Crystal record: Au2InBSe4 (I-4)

Au2InBSe4 was modelled from Ag2InBSe4 (I-4; itself a constructed crystal) by replacing Ag by Au.

How was it computed?
VASP relaxed the cell in r2SCAN, with PBE PAW potentials (B, Se, In_d, Au), a 520 eV cutoff, Gaussian smearing of 0.1 eV. That geometry also served for LAK (VASP). A copy was also relaxed with PBEsol (VASP) and the machine-learned potential PET-OMat-S.

Computing times, on virtual CPUs of a shared Intel Xeon server
Method | k-points | One run
r2SCAN (VASP) | 10×10×10 | not given
r2SCAN (GPAW) | 10×10×10 | 9.1 min on 8 CPUs
PBEsol (VASP) | 10×10×10 | not given
LAK (VASP) | 10×10×10 | not given
SCAN+rVV10 (VASP) | 10×10×10 | not given
PET-OMat-S | n/a | under 1 s on 1 CPU
One run is the wall time to compute the 8-atom cell from scratch, at fixed geometry with those k-points, plus any analysis of its bands, orbitals and charges, which differs between methods.

A machine-learned potential finds that this structure, once disturbed, distorts and gains at least 65 meV per atom. The density of states is a broadened average over interpolated bands, and can be 20% or more from the value at the Fermi level itself.

Where are the atoms?
The crystal is tetragonal (I-4). Its primitive cell in POSCAR format:
Au2InBSe4
1.0
-2.9011 2.9011 5.4891
2.9011 -2.9011 5.4891
2.9011 2.9011 -5.4891
B Se Au In
1 4 2 1
Direct
0.75 0.25 0.5
0.6494 0.1435 0.0799
0.8565 0.9364 0.5059
0.0636 0.5696 0.9201
0.4304 0.3506 0.4941
0 0 0
0.25 0.75 0.5
0.5 0.5 0

What is known of its stability?
At 0 K, PET-OMat-S finds a vibration that is very soft or unstable.

What does the calculation predict?
Property | r2SCAN | PBEsol | PET-OMat-S | LAK
Band gap (eV) | 0.00 | 0.00 | n/a | 0.16
Formation energy (eV/atom) | −0.174 | −0.093 | −0.123 | n/a
Volume per atom (Å³) | 23.10 | 22.62 | 23.83 | n/a
Density of states within 0.4 eV of E_F (states/eV per atom) | 0.16 | 0.18 | n/a | n/a

It has no band gap in r2SCAN, and the states at the Fermi level are mainly Se p and Au d.